Relaxed structures from a DFT study of interstitial H in amorphous Ga-Zn oxide (Ga:Zn = 1:1)

They can include metastable forms and reference structures, such as a clean host or a free molecule. Learned potentials proposed many of the starting structures, and made any amorphous part.

A periodic cell (Ga36HO90Zn36, charge +1), relaxed in r2SCAN:
163
Lattice="12.6973 0 0 0 12.6973 0 0 0 12.6973" pbc="T T T"
O 0.178 12.027 0.016
O 8.093 1.062 0.113
Zn 7.057 7.278 0.124
O 5.469 1.026 0.161
O 0.449 7.246 0.234
Zn 6.717 2.5 0.439
Zn 3.7 1.07 0.798
O 7.237 11.304 0.942
O 2.993 11.955 0.917
Ga 0.647 5.524 0.952
Zn 12.017 8.741 1.201
O 7.905 8.493 1.401
O 10.322 12.4 1.367
Zn 10.118 4.852 1.525
O 5.866 6.2 1.526
Ga 8.46 12.617 1.516
Ga 11.326 1.37 1.637
Zn 1.308 11.589 1.672
O 3.097 8.091 1.807
O 0.404 1.71 1.996
H 9.24 2.688 2.104
O 7.204 3.36 2.135
O 1.939 4.795 2.105
O 11.883 5.351 2.122
Ga 6.893 9.84 2.119
O 0.588 9.875 2.115
Zn 1.907 2.898 2.217
O 10.161 2.83 2.395
O 8.692 5.843 2.368
O 10.763 7.971 2.52
O 3.394 1.783 2.598
Ga 6.963 5.145 2.575
Zn 4.695 7.368 2.649
Ga 8.959 7.67 2.666
Ga 1.833 8.794 2.896
O 7.939 0.742 3.076
O 5.566 9.055 3.117
Ga 11.785 6.693 3.375
O 0.88 7.26 3.423
O 7.96 10.621 3.399
O 4.887 11.862 3.47
O 11.243 0.794 3.686
Ga 7.275 2.371 3.684
Ga 2.032 5.783 3.651
O 1.827 12.288 3.702
Ga 3.605 0.434 3.827
Zn 0.511 1.052 3.843
Zn 6.718 12.133 3.847
O 3.702 6.334 4.114
O 6.431 5.16 4.322
Zn 4.449 10.13 4.293
Ga 10.249 2.218 4.383
O 8.401 7.992 4.446
O 2.521 9.649 4.392
O 8.639 2.94 4.811
Zn 10.745 11.911 4.762
O 5.917 2.172 4.868
Ga 1.446 10.996 4.992
O 1.079 5.107 5.053
O 11.223 6.452 5.069
Ga 8.157 9.876 5.072
O 1.454 2.047 5.165
O 12.371 10.884 5.223
Zn 7.211 6.548 5.383
O 11.44 3.22 5.463
O 9.906 10.293 5.5
Zn 5.59 3.935 5.599
O 3.886 0.448 5.681
O 7.157 11.689 5.696
Ga 0.589 3.522 5.776
O 9.837 0.604 5.945
Ga 3.888 6.431 5.946
Zn 9.783 7.482 5.854
Zn 5.703 0.627 6.179
Zn 0.369 6.671 6.152
O 5.533 7.239 6.268
O 4.554 9.984 6.334
Zn 10.525 4.876 6.405
O 8.78 5.915 6.454
Ga 11.47 9.758 6.482
Zn 2.347 1.104 6.602
O 2.344 7.09 6.645
Zn 8.004 2.833 6.687
O 4.145 4.736 6.808
O 7.578 9.123 6.753
O 1.824 11.645 6.822
Ga 8.39 12.501 6.792
Zn 10.988 1.763 7.01
O 12.633 8.418 7.004
Ga 5.782 8.857 7.118
O 6.701 4.094 7.347
O 7.188 1.136 7.409
O 9.78 3.206 7.511
Ga 3.379 10.752 7.515
O 0.942 3.683 7.574
O 11.777 5.907 7.627
O 10.133 8.436 7.565
O 12.58 1.016 7.65
O 11.452 10.988 7.861
Ga 0.272 11.962 7.936
Zn 8.045 5.567 8.148
Ga 8.773 9.551 8.147
O 8.659 11.396 8.196
Zn 2.812 3.669 8.278
Ga 5.35 4.97 8.299
Ga 2.358 7.723 8.342
O 2.637 1.63 8.452
Ga 11.652 7.634 8.525
O 2.529 9.528 8.59
O 4.423 11.84 8.581
O 6.444 6.301 8.92
Zn 0.539 2.259 8.972
Zn 0.071 5.008 9.007
O 5.851 9.107 8.974
O 3.858 6.929 9.149
Ga 9.701 3.278 9.338
Zn 7.018 1.182 9.4
Ga 3.722 0.574 9.515
O 1.133 6.873 9.476
O 4.285 4.171 9.576
O 8.84 4.834 9.727
Zn 11.196 10.6 9.775
Zn 5.6 10.819 9.83
O 0.49 11.647 9.771
O 8.807 1.797 9.912
O 11.48 3.455 9.906
Ga 5.469 7.519 9.897
O 12.247 8.976 9.881
O 5.198 1.581 9.975
O 1.655 4.225 9.971
O 9.184 9.601 9.971
Zn 1.322 9.833 10.095
O 11.126 6.647 10.192
Zn 8.701 11.525 10.164
Zn 2.78 5.813 10.364
O 6.972 12.163 10.499
O 0.698 1.788 10.865
O 2.813 12.454 10.935
Ga 4.767 3.03 11.024
Ga 9.685 5.825 11.008
O 10.379 12.007 11.024
Zn 12.672 7.438 11.085
Ga 0.977 0.03 11.209
Ga 1.722 3.218 11.493
Zn 9.543 1.15 11.552
Zn 9.598 8.717 11.633
O 5.531 7.315 11.679
O 2.346 9.52 11.705
O 5.119 10.839 11.736
Ga 11.552 3.409 11.775
O 8.714 7.092 11.848
O 3.282 2.618 12.124
O 5.871 3.953 12.118
Ga 3.354 11.001 12.11
O 2.97 5.974 12.249
O 10.259 4.627 12.309
Ga 6.294 12.225 12.274
O 0.431 4.072 12.508
O 11.032 1.86 12.556
Zn 4.847 5.591 12.578
O 10.896 9.655 12.631
Ga 11.118 11.462 12.644
Zn 2.59 7.84 12.671

A periodic cell (Ga36HO90Zn36, charge +1), relaxed in HSE06:
163
Lattice="12.6973 0 0 0 12.6973 0 0 0 12.6973" pbc="T T T"
O 0.158 12.017 0.01
O 8.091 1.045 0.109
Zn 7.056 7.335 0.116
O 5.479 1.013 0.168
O 0.449 7.225 0.219
Zn 6.716 2.494 0.443
Zn 3.715 1.06 0.811
O 2.98 11.953 0.905
Ga 0.645 5.518 0.953
O 7.221 11.305 0.983
Zn 12.002 8.724 1.194
O 10.315 12.385 1.349
Zn 10.124 4.815 1.536
O 5.864 6.201 1.529
O 7.874 8.488 1.46
Ga 8.456 12.62 1.516
Ga 11.321 1.358 1.634
Zn 1.302 11.561 1.654
O 3.08 8.071 1.825
O 0.388 1.723 2
H 9.231 2.667 2.116
O 7.2 3.355 2.141
O 1.928 4.799 2.116
O 11.885 5.344 2.122
O 0.583 9.853 2.111
Zn 1.902 2.899 2.22
Ga 6.875 9.841 2.15
O 10.15 2.812 2.395
O 8.696 5.818 2.361
O 10.767 7.948 2.535
O 3.384 1.783 2.599
Ga 6.961 5.141 2.561
Ga 8.968 7.633 2.643
Zn 4.69 7.361 2.656
Ga 1.82 8.781 2.906
O 7.931 0.742 3.07
O 5.542 9.057 3.124
Ga 11.791 6.672 3.383
O 0.875 7.25 3.445
O 7.917 10.612 3.459
O 4.867 11.87 3.463
O 11.23 0.788 3.678
Ga 7.275 2.369 3.688
Ga 2.032 5.78 3.661
O 1.821 12.285 3.701
Ga 3.595 0.44 3.83
Zn 0.502 1.04 3.831
Zn 6.701 12.142 3.859
O 3.693 6.329 4.136
O 6.429 5.17 4.305
Zn 4.43 10.143 4.289
Ga 10.242 2.201 4.393
O 8.436 7.939 4.441
O 2.502 9.649 4.391
O 8.639 2.936 4.81
Zn 10.736 11.913 4.769
O 5.913 2.197 4.863
Ga 8.213 9.769 5.033
Ga 1.443 11 4.986
O 1.082 5.097 5.059
O 11.247 6.411 5.079
O 1.429 2.039 5.161
O 12.371 10.885 5.209
Zn 7.214 6.513 5.404
O 11.435 3.207 5.47
O 9.913 10.282 5.49
Zn 5.577 3.952 5.581
O 3.877 0.485 5.671
O 7.051 11.852 5.73
Ga 0.582 3.514 5.766
O 9.83 0.616 5.935
Zn 9.814 7.44 5.856
Ga 3.886 6.44 5.962
Zn 5.707 0.649 6.173
Zn 0.367 6.668 6.159
O 5.535 7.245 6.28
O 4.535 9.979 6.334
Zn 10.527 4.861 6.437
O 8.787 5.912 6.478
Ga 11.489 9.761 6.466
Zn 2.341 1.102 6.593
Zn 8.009 2.869 6.695
O 2.339 7.071 6.673
O 7.566 9.185 6.718
O 4.144 4.743 6.816
O 1.821 11.636 6.819
Ga 8.35 12.565 6.787
Zn 10.985 1.755 7.012
O 12.624 8.41 6.995
Ga 5.779 8.873 7.107
O 6.704 4.144 7.319
O 7.201 1.211 7.456
O 9.794 3.209 7.53
O 10.138 8.456 7.522
Ga 3.37 10.74 7.52
O 0.955 3.678 7.56
O 12.577 1.016 7.663
O 11.744 5.93 7.694
O 11.467 10.991 7.839
Ga 0.279 11.967 7.93
Ga 8.808 9.612 8.075
Zn 8.04 5.584 8.174
O 8.669 11.443 8.165
Zn 2.845 3.657 8.262
Ga 5.358 4.976 8.296
O 2.644 1.625 8.449
Ga 2.339 7.709 8.364
Ga 11.63 7.669 8.529
O 2.515 9.513 8.58
O 4.396 11.824 8.598
O 6.432 6.309 8.931
Zn 0.584 2.243 8.97
Zn 0.138 4.982 8.954
O 5.836 9.111 8.959
O 3.842 6.936 9.167
Zn 7.034 1.194 9.43
Ga 9.723 3.284 9.353
Ga 3.719 0.569 9.522
O 1.113 6.835 9.492
O 4.312 4.163 9.569
O 8.86 4.839 9.73
O 12.29 8.999 9.845
Zn 11.219 10.624 9.755
Zn 5.603 10.822 9.833
O 0.49 11.662 9.764
O 8.826 1.823 9.947
O 11.495 3.496 9.916
Ga 5.457 7.533 9.893
O 9.212 9.615 9.89
O 5.192 1.57 9.987
O 1.692 4.193 9.957
Zn 1.35 9.863 10.099
Zn 8.701 11.503 10.149
O 10.943 6.906 10.285
Zn 2.796 5.79 10.372
O 6.984 12.155 10.511
O 0.696 1.784 10.87
O 2.798 12.447 10.931
Ga 4.767 3.025 11.023
O 10.373 11.992 11.027
Ga 9.637 5.809 11.052
Zn 12.673 7.447 11.068
Ga 0.967 0.027 11.217
Zn 9.792 8.571 11.402
Ga 1.729 3.206 11.49
Zn 9.558 1.13 11.566
O 5.532 7.338 11.671
O 2.363 9.52 11.706
O 5.122 10.848 11.739
Ga 11.568 3.406 11.776
O 8.71 7.093 11.895
O 3.285 2.61 12.116
O 5.874 3.942 12.11
Ga 3.36 11.005 12.108
O 2.994 5.973 12.246
O 10.282 4.624 12.312
Ga 6.306 12.217 12.286
O 0.447 4.077 12.495
O 11.038 1.869 12.562
Zn 4.876 5.6 12.574
O 10.925 9.612 12.574
Ga 11.106 11.418 12.638
Zn 2.599 7.834 12.683

A periodic cell (Ga36HO90Zn36, charge +1), relaxed in r2SCAN:
163
Lattice="12.6973 0 0 0 12.6973 0 0 0 12.6973" pbc="T T T"
Zn 7.065 7.261 0.117
O 5.533 1.023 0.198
O 8.265 1.271 0.157
H 10.033 2.306 0.242
O 0.462 7.232 0.241
Zn 6.756 2.547 0.43
Zn 3.746 1.081 0.819
O 7.294 11.345 0.887
O 2.983 11.982 0.933
Ga 0.603 5.506 0.974
Zn 12.069 8.77 1.224
O 7.949 8.52 1.341
O 10.336 12.422 1.389
Ga 8.461 0.015 1.496
O 5.869 6.243 1.509
Zn 10.092 4.669 1.582
Zn 1.262 11.754 1.706
Ga 11.35 1.316 1.806
O 3.123 8.157 1.778
O 0.485 1.467 1.979
O 7.064 3.405 2.145
O 1.889 4.741 2.12
O 11.841 5.378 2.117
Ga 6.958 9.87 2.097
O 0.617 9.959 2.105
Zn 1.866 2.839 2.259
O 10.371 2.835 2.346
O 8.699 5.835 2.323
O 10.776 8.014 2.508
O 3.406 1.791 2.608
Ga 6.955 5.183 2.573
Zn 4.711 7.422 2.629
Ga 8.981 7.658 2.618
Ga 1.852 8.848 2.866
O 7.886 0.727 3.065
O 5.601 9.105 3.083
O 0.895 7.285 3.342
Ga 11.788 6.727 3.354
O 8.019 10.638 3.365
O 4.907 11.895 3.536
Ga 7.371 2.396 3.631
Ga 2.041 5.808 3.616
O 11.253 0.837 3.815
O 1.856 12.3 3.765
Ga 3.614 0.458 3.854
Zn 6.753 12.118 3.918
Zn 0.506 1.014 3.95
O 3.704 6.372 4.076
Ga 10.38 2.51 4.169
O 6.436 5.243 4.319
Zn 4.468 10.141 4.292
O 8.404 7.994 4.392
O 2.532 9.649 4.397
O 8.726 2.951 4.771
O 6.048 2.223 4.892
Zn 10.693 11.941 4.862
Ga 1.457 10.985 5.02
O 1.117 5.163 5.051
O 11.257 6.507 5.06
Ga 8.182 9.863 5.05
O 1.479 2.109 5.156
O 12.386 10.957 5.3
Zn 7.22 6.621 5.382
O 11.486 3.301 5.464
O 9.955 10.193 5.461
Zn 5.644 3.987 5.563
O 3.869 0.557 5.708
O 7.222 11.503 5.704
Ga 0.628 3.587 5.784
Zn 9.791 7.516 5.821
Ga 3.892 6.443 5.915
O 9.778 0.456 6.117
Zn 0.386 6.713 6.14
Zn 5.642 0.793 6.213
O 5.517 7.27 6.247
O 4.557 10.009 6.344
Zn 10.527 4.91 6.413
O 8.796 5.941 6.431
Ga 11.476 9.754 6.496
Zn 2.288 1.124 6.63
Zn 8.018 2.757 6.617
O 2.362 7.114 6.636
O 7.609 8.996 6.741
O 4.178 4.748 6.766
O 1.831 11.661 6.846
Zn 10.949 1.75 6.891
Ga 8.325 12.374 6.883
O 12.661 8.443 7.028
Ga 5.796 8.876 7.101
O 6.738 4.045 7.346
O 7.141 1.068 7.4
O 9.774 3.216 7.455
Ga 3.374 10.758 7.529
O 12.571 1.037 7.595
O 0.969 3.704 7.586
O 11.808 5.916 7.606
O 10.153 8.396 7.59
O 11.403 10.984 7.879
Ga 0.22 11.973 7.906
Zn 8.055 5.54 8.11
Ga 8.737 9.42 8.183
Zn 2.804 3.658 8.306
Ga 5.369 4.942 8.257
Ga 2.378 7.73 8.337
O 8.53 11.253 8.288
O 2.583 1.623 8.498
Ga 11.671 7.619 8.529
O 2.537 9.533 8.61
O 4.408 11.841 8.61
O 6.45 6.282 8.879
Zn 0.474 2.268 8.965
Zn 0.092 5.043 9.007
O 5.882 9.105 8.969
O 3.864 6.93 9.153
Ga 9.68 3.271 9.273
Zn 6.968 1.143 9.381
Ga 3.685 0.567 9.536
O 4.289 4.156 9.539
O 1.151 6.883 9.472
O 8.856 4.831 9.705
O 0.442 11.659 9.75
O 8.762 1.792 9.806
O 11.47 3.41 9.84
Zn 11.148 10.559 9.769
Zn 5.551 10.794 9.841
Ga 5.49 7.499 9.868
O 12.223 8.954 9.898
O 5.175 1.558 9.986
O 1.642 4.229 10.006
O 9.183 9.459 10.021
Zn 1.288 9.841 10.076
O 11.198 6.54 10.191
Zn 8.572 11.285 10.254
Zn 2.783 5.825 10.366
O 6.949 12.159 10.56
O 0.602 1.811 10.912
O 2.767 12.449 10.946
Ga 4.769 3.038 11.001
Ga 9.709 5.791 11.006
Zn 12.681 7.429 11.097
O 10.292 11.924 11.051
Ga 0.938 0.036 11.182
Zn 9.406 0.953 11.353
Ga 1.73 3.201 11.508
O 5.557 7.311 11.65
Ga 11.593 3.441 11.685
O 2.281 9.514 11.706
O 5.042 10.806 11.744
Zn 9.583 8.677 11.761
O 8.73 7.036 11.859
O 3.293 2.576 12.093
O 5.87 3.963 12.087
Ga 3.272 10.989 12.141
O 2.985 5.969 12.249
O 10.267 4.569 12.297
Ga 6.196 12.162 12.297
O 0.425 4.023 12.543
O 10.863 1.934 12.565
Zn 4.863 5.605 12.567
Zn 2.574 7.828 12.668
O 10.912 9.646 12.655
Ga 11.101 11.448 12.676
O 0.138 12.05 12.685

A periodic cell (Ga36HO90Zn36, charge +1), relaxed in HSE06:
163
Lattice="12.6973 0 0 0 12.6973 0 0 0 12.6973" pbc="T T T"
Zn 7.082 7.26 0.113
O 5.538 1.01 0.195
O 8.265 1.273 0.157
O 0.457 7.223 0.239
H 10.038 2.32 0.254
Zn 6.749 2.546 0.432
Zn 3.757 1.073 0.824
O 7.294 11.346 0.892
O 2.985 11.975 0.923
Ga 0.596 5.506 0.978
Zn 12.054 8.769 1.229
O 7.946 8.517 1.351
O 10.335 12.438 1.381
Ga 8.459 0.02 1.489
O 5.874 6.242 1.507
Zn 10.09 4.677 1.587
Zn 1.275 11.715 1.695
Ga 11.347 1.327 1.815
O 3.109 8.151 1.794
O 0.472 1.505 1.988
O 1.881 4.753 2.124
O 11.84 5.384 2.12
O 0.616 9.941 2.114
Ga 6.96 9.866 2.097
O 7.058 3.406 2.151
Zn 1.876 2.85 2.261
O 8.693 5.84 2.323
O 10.367 2.84 2.353
O 10.771 8.003 2.514
O 3.405 1.787 2.61
Ga 6.953 5.184 2.57
Zn 4.708 7.422 2.624
Ga 8.977 7.658 2.624
Ga 1.843 8.836 2.885
O 7.875 0.727 3.052
O 5.59 9.115 3.064
Ga 11.786 6.725 3.36
O 0.889 7.28 3.363
O 8.016 10.628 3.366
Ga 7.373 2.393 3.628
Ga 2.037 5.806 3.624
O 4.903 11.904 3.554
O 11.25 0.841 3.812
O 1.856 12.3 3.767
Ga 3.61 0.462 3.86
Zn 0.508 1.015 3.937
Zn 6.757 12.109 3.908
O 3.697 6.368 4.081
Ga 10.382 2.508 4.171
O 6.438 5.254 4.311
Zn 4.464 10.144 4.287
O 8.405 7.998 4.394
O 2.525 9.657 4.399
O 8.727 2.934 4.769
O 6.055 2.23 4.888
Zn 10.699 11.938 4.866
Ga 1.457 10.992 5.021
O 1.113 5.152 5.051
O 11.253 6.505 5.059
Ga 8.192 9.867 5.052
O 1.458 2.106 5.165
O 12.389 10.953 5.297
Zn 7.221 6.625 5.383
O 11.48 3.297 5.468
Zn 5.645 3.996 5.549
O 9.965 10.181 5.462
O 3.866 0.582 5.705
O 7.237 11.505 5.694
Ga 0.62 3.585 5.79
Zn 9.789 7.513 5.825
Ga 3.896 6.448 5.914
O 9.78 0.452 6.117
Zn 0.384 6.711 6.139
Zn 5.639 0.815 6.21
O 5.515 7.284 6.241
Zn 10.524 4.913 6.417
O 8.792 5.943 6.439
O 4.558 10.013 6.351
Ga 11.487 9.757 6.495
Zn 2.283 1.122 6.629
Zn 8.021 2.757 6.618
O 2.366 7.108 6.638
O 7.611 9.01 6.745
O 4.186 4.757 6.755
O 1.829 11.656 6.849
Zn 10.946 1.746 6.892
Ga 8.324 12.38 6.874
O 12.655 8.44 7.025
Ga 5.8 8.881 7.101
O 6.734 4.038 7.339
O 7.142 1.064 7.401
O 9.773 3.212 7.467
Ga 3.37 10.747 7.532
O 12.561 1.03 7.615
O 0.964 3.699 7.589
O 11.81 5.92 7.606
O 10.159 8.399 7.589
O 11.42 10.979 7.878
Ga 0.227 11.975 7.915
Zn 8.044 5.528 8.115
Ga 5.365 4.929 8.246
Ga 8.756 9.435 8.168
Zn 2.797 3.643 8.319
Ga 2.379 7.719 8.336
O 8.547 11.262 8.273
O 2.586 1.614 8.498
Ga 11.673 7.621 8.525
O 2.525 9.521 8.598
O 4.389 11.827 8.622
O 6.434 6.273 8.863
Zn 0.47 2.266 8.971
Zn 0.095 5.043 9.001
O 5.869 9.097 8.965
O 3.858 6.931 9.159
Ga 9.679 3.273 9.28
Zn 6.968 1.141 9.386
Ga 3.682 0.56 9.538
O 4.294 4.145 9.527
O 1.154 6.875 9.47
O 8.863 4.833 9.707
O 8.76 1.801 9.82
Zn 11.159 10.558 9.767
Zn 5.549 10.786 9.842
O 0.446 11.655 9.755
O 11.464 3.408 9.854
Ga 5.488 7.49 9.858
O 12.226 8.946 9.898
O 5.167 1.554 9.985
O 1.646 4.22 10.006
O 9.188 9.476 10.004
Zn 1.293 9.834 10.075
O 11.196 6.54 10.185
Zn 8.588 11.306 10.231
Zn 2.778 5.823 10.367
O 6.953 12.148 10.559
O 0.607 1.801 10.914
O 2.763 12.444 10.944
Ga 4.76 3.033 10.995
Ga 9.711 5.795 11.005
Zn 12.681 7.414 11.089
O 10.295 11.931 11.056
Ga 0.939 0.031 11.186
Zn 9.42 0.968 11.364
Ga 1.723 3.193 11.505
O 5.587 7.302 11.633
Ga 11.589 3.456 11.693
Zn 9.593 8.692 11.733
O 2.289 9.516 11.706
O 5.045 10.807 11.745
O 8.752 7.047 11.86
O 3.287 2.575 12.086
O 5.861 3.951 12.077
Ga 3.279 10.989 12.133
O 3.001 5.982 12.241
O 10.268 4.58 12.299
Ga 6.203 12.155 12.295
O 0.427 4.035 12.532
O 10.862 1.953 12.572
Zn 4.878 5.61 12.558
Zn 2.569 7.83 12.684
O 10.909 9.659 12.66
Ga 11.101 11.456 12.679
O 0.137 12.051 12.687

A periodic cell (Ga36HO90Zn36, charge -1), relaxed in r2SCAN:
163
Lattice="12.6973 0 0 0 12.6973 0 0 0 12.6973" pbc="T T T"
O 8.07 0.977 0.071
O 5.453 1.077 0.109
Zn 7.062 7.201 0.12
O 0.416 7.304 0.317
Zn 6.75 2.5 0.432
Zn 3.713 1.097 0.815
Ga 0.575 5.531 0.939
O 2.998 11.983 0.975
O 7.095 11.4 1.113
O 10.354 12.344 1.336
O 7.868 8.466 1.429
Zn 12 8.863 1.392
O 5.842 6.188 1.498
Ga 8.49 12.611 1.524
Ga 11.319 1.372 1.574
Zn 10.061 4.612 1.568
Zn 1.254 11.775 1.702
O 3.098 8.152 1.793
O 0.458 1.444 1.961
O 7.108 3.353 2.14
O 1.846 4.736 2.106
O 11.808 5.387 2.086
Zn 1.829 2.824 2.227
Ga 6.887 9.845 2.154
O 0.624 9.986 2.19
O 10.39 2.815 2.347
O 8.684 5.799 2.345
O 3.394 1.802 2.618
Ga 6.939 5.137 2.56
Zn 4.691 7.385 2.607
O 10.738 8.018 2.595
Ga 8.944 7.619 2.664
Ga 1.852 8.834 2.91
O 7.996 0.695 3.098
O 5.551 9.053 3.13
Ga 11.781 6.692 3.357
O 0.888 7.27 3.386
O 7.99 10.574 3.426
Ga 7.454 2.363 3.64
Ga 2.031 5.775 3.616
O 4.933 11.894 3.572
O 11.253 0.785 3.844
O 1.875 12.305 3.77
Ga 3.629 0.461 3.859
Zn 0.478 0.994 3.919
Zn 6.793 12.117 3.924
O 3.724 6.296 4.024
Ga 10.429 2.449 4.156
O 6.448 5.193 4.316
Zn 4.479 10.14 4.327
O 8.422 7.958 4.444
O 2.552 9.643 4.422
O 8.787 2.941 4.786
O 6.129 2.16 4.897
Zn 10.708 11.939 4.911
Ga 1.467 10.986 5.012
O 1.477 2.072 5.146
O 1.128 5.109 5.053
O 11.273 6.435 5.059
Ga 8.199 9.844 5.104
O 12.398 10.884 5.253
Zn 7.243 6.574 5.378
O 11.497 3.264 5.487
O 9.956 10.219 5.505
Zn 5.689 3.913 5.566
O 3.92 0.581 5.707
Ga 0.638 3.54 5.81
Zn 9.833 7.46 5.842
O 7.216 11.542 5.755
Ga 3.972 6.407 5.856
Zn 0.402 6.653 6.137
O 9.773 0.446 6.177
Zn 5.721 0.689 6.212
O 5.563 7.294 6.195
Zn 10.531 4.867 6.448
O 8.798 5.913 6.446
O 4.608 10.016 6.354
O 2.439 7.115 6.508
Ga 11.529 9.698 6.491
Zn 2.337 1.136 6.624
Zn 8.06 2.703 6.636
O 4.244 4.733 6.714
O 7.649 9.002 6.784
O 1.867 11.672 6.817
Zn 10.949 1.743 6.915
O 0.094 8.421 6.994
Ga 8.351 12.34 6.976
Ga 5.831 8.866 7.126
O 6.783 4.008 7.356
O 7.177 1.055 7.456
O 9.786 3.205 7.513
O 10.304 8.398 7.505
Ga 3.412 10.774 7.52
O 12.581 1.024 7.582
O 0.972 3.676 7.611
O 11.798 5.884 7.615
O 11.482 10.969 7.84
Ga 0.278 11.973 7.907
Zn 8.04 5.553 8.127
Ga 8.883 9.418 8.146
Ga 5.377 4.853 8.248
Ga 2.372 7.749 8.194
Zn 2.762 3.647 8.417
O 8.578 11.229 8.379
O 2.618 1.603 8.49
Ga 11.913 7.599 8.578
O 2.561 9.535 8.557
O 4.436 11.833 8.618
O 6.388 6.264 8.838
Zn 0.445 2.247 8.958
O 5.823 9.083 8.986
Zn -0.001 5.027 9.093
O 1.073 6.921 9.222
O 3.773 6.951 9.179
Ga 9.677 3.314 9.336
Zn 7.041 1.124 9.446
Ga 3.726 0.565 9.541
O 4.304 4.107 9.532
O 8.909 4.927 9.71
Zn 11.108 10.544 9.706
O 0.561 11.675 9.718
O 11.475 3.426 9.89
Ga 5.422 7.465 9.854
O 12.308 9.024 9.893
O 9.399 9.316 9.902
Zn 5.598 10.794 9.875
O 5.205 1.565 9.98
O 8.767 1.875 9.954
O 1.63 4.318 10.033
Zn 1.374 9.848 10.071
O 11.286 6.57 10.276
Zn 2.549 6.027 10.391
Zn 8.559 11.074 10.472
O 6.967 12.145 10.52
O 0.726 1.802 10.836
Ga 4.769 3.009 11.029
Ga 9.745 5.882 11.041
O 10.341 11.91 10.999
O 2.836 12.478 10.988
Ga 0.99 0.036 11.172
Zn 12.16 7.868 11.432
Zn 9.532 1.026 11.484
Ga 1.704 3.248 11.506
O 5.564 7.249 11.632
O 2.344 9.555 11.715
Ga 11.504 3.38 11.766
O 5.114 10.852 11.785
Zn 9.188 8.95 11.92
O 8.79 7.096 11.964
H 8.232 10.265 12.028
O 3.268 2.65 12.132
O 5.863 3.963 12.106
Ga 3.351 11.023 12.171
O 10.217 4.581 12.302
O 2.908 6.016 12.261
Ga 6.31 12.251 12.305
O 11.05 1.773 12.463
O 0.381 4.029 12.544
Zn 4.797 5.592 12.529
O 11.028 9.532 12.56
Ga 11.145 11.392 12.588
O 0.197 11.973 12.646
Zn 2.474 7.876 12.695
